Relaxed surfaces of TmPO4 (I41/amd)

Miller indices refer to the conventional cell with roughly a = 6.8 Å, c = 6.0 Å. A slab's termination, or an adsorbate's site, needn't be the most stable one. Unless it was free, the lattice is the bulk crystal's, which may come from another functional.

A (100) slab (32 O, 8 P and 8 Tm atoms), relaxed in r2SCAN+rVV10:
48
Lattice="5.9398 0 0 0 6.7754 0 0 0 27.8635" pbc="T T F"
O 0.266 1.694 7.662
O 5.674 5.082 7.662
O 4.176 0.511 8.764
P 5.188 1.694 8.775
O 4.176 2.876 8.764
O 1.764 3.899 8.764
P 0.752 5.082 8.775
O 1.764 6.264 8.764
Tm 2.145 1.694 8.906
Tm 3.795 5.082 8.906
O 0.141 1.694 10.063
O 5.799 5.082 10.063
O 2.73 1.694 11.042
O 3.21 5.082 11.042
O 4.662 0.491 12.241
Tm 0.723 1.694 12.234
P 3.702 1.694 12.241
O 4.662 2.896 12.241
O 1.278 3.879 12.241
P 2.238 5.082 12.241
Tm 5.217 5.082 12.234
O 1.278 6.284 12.241
O 2.741 1.694 13.441
O 3.198 5.082 13.441
O 0.228 1.694 14.423
O 5.711 5.082 14.423
O 4.248 0.491 15.622
Tm 2.247 1.694 15.629
P 5.207 1.694 15.622
O 4.248 2.896 15.622
O 1.692 3.879 15.622
P 0.732 5.082 15.622
Tm 3.693 5.082 15.629
O 1.692 6.284 15.622
O 0.24 1.694 16.822
O 5.7 5.082 16.822
O 2.829 1.694 17.801
O 3.111 5.082 17.801
Tm 0.825 1.694 18.957
Tm 5.114 5.082 18.957
O 4.733 0.511 19.099
P 3.722 1.694 19.089
O 4.733 2.876 19.099
O 1.206 3.899 19.099
P 2.218 5.082 19.089
O 1.206 6.264 19.099
O 2.704 1.694 20.201
O 3.236 5.082 20.201

A (310) slab (40 O, 10 P and 10 Tm atoms), relaxed in r2SCAN+rVV10:
60
Lattice="5.9398 0 0 -2.9699 10.7128 0 0 0 27.2188" pbc="T T F"
O 2.556 9.951 7.658
O 1.772 0.511 8.299
O 3.161 6.571 8.731
P -2.285 10.221 8.685
Tm 0.683 10.133 8.877
O -1.369 8.993 9.075
O 1.131 8.052 9.401
O 2.705 3.341 9.81
P 2.154 6.934 9.791
Tm -0.903 6.981 9.91
O 2.755 10.638 9.917
O 1.149 5.812 10.155
O -1.217 4.834 10.456
O 3.177 0.132 10.88
P 3.723 3.718 10.859
Tm 0.823 3.768 10.978
O 3.046 7.342 11.011
O 4.738 2.593 11.219
O 1.272 1.678 11.662
O -0.282 7.657 11.936
P 2.221 0.529 12.025
Tm 5.202 0.541 11.987
O 2.839 4.146 12.074
O -1.717 10.104 12.401
O 1.652 9.171 12.692
O 0.267 4.447 13.003
O 3.201 0.91 13.144
P 0.696 8.029 13.072
Tm 3.647 8.037 13.078
O 1.658 6.887 13.453
O 4.282 5.968 13.765
O -0.231 1.232 14.074
P -0.696 4.827 14.147
Tm 2.293 4.819 14.14
O -0.267 8.408 14.216
O 4.288 3.685 14.527
O 1.717 2.751 14.818
O 3.101 8.709 15.145
P 0.749 1.614 15.194
Tm 3.707 1.602 15.232
O 0.282 5.199 15.283
O 1.698 0.465 15.557
O 1.202 10.262 16
O 2.894 5.513 16.208
Tm -0.823 9.087 16.24
O -0.207 2.01 16.338
P 2.217 9.137 16.36
O 1.217 8.021 16.763
O -1.149 7.044 17.064
O 3.185 2.218 17.302
Tm 0.903 5.874 17.308
P 3.785 5.921 17.428
O 3.235 9.515 17.409
O -1.131 4.803 17.818
O 1.369 3.862 18.144
Tm -0.683 2.723 18.342
P 2.285 2.634 18.534
O 2.779 6.284 18.488
O 1.198 1.631 18.92
O 3.384 2.904 19.561
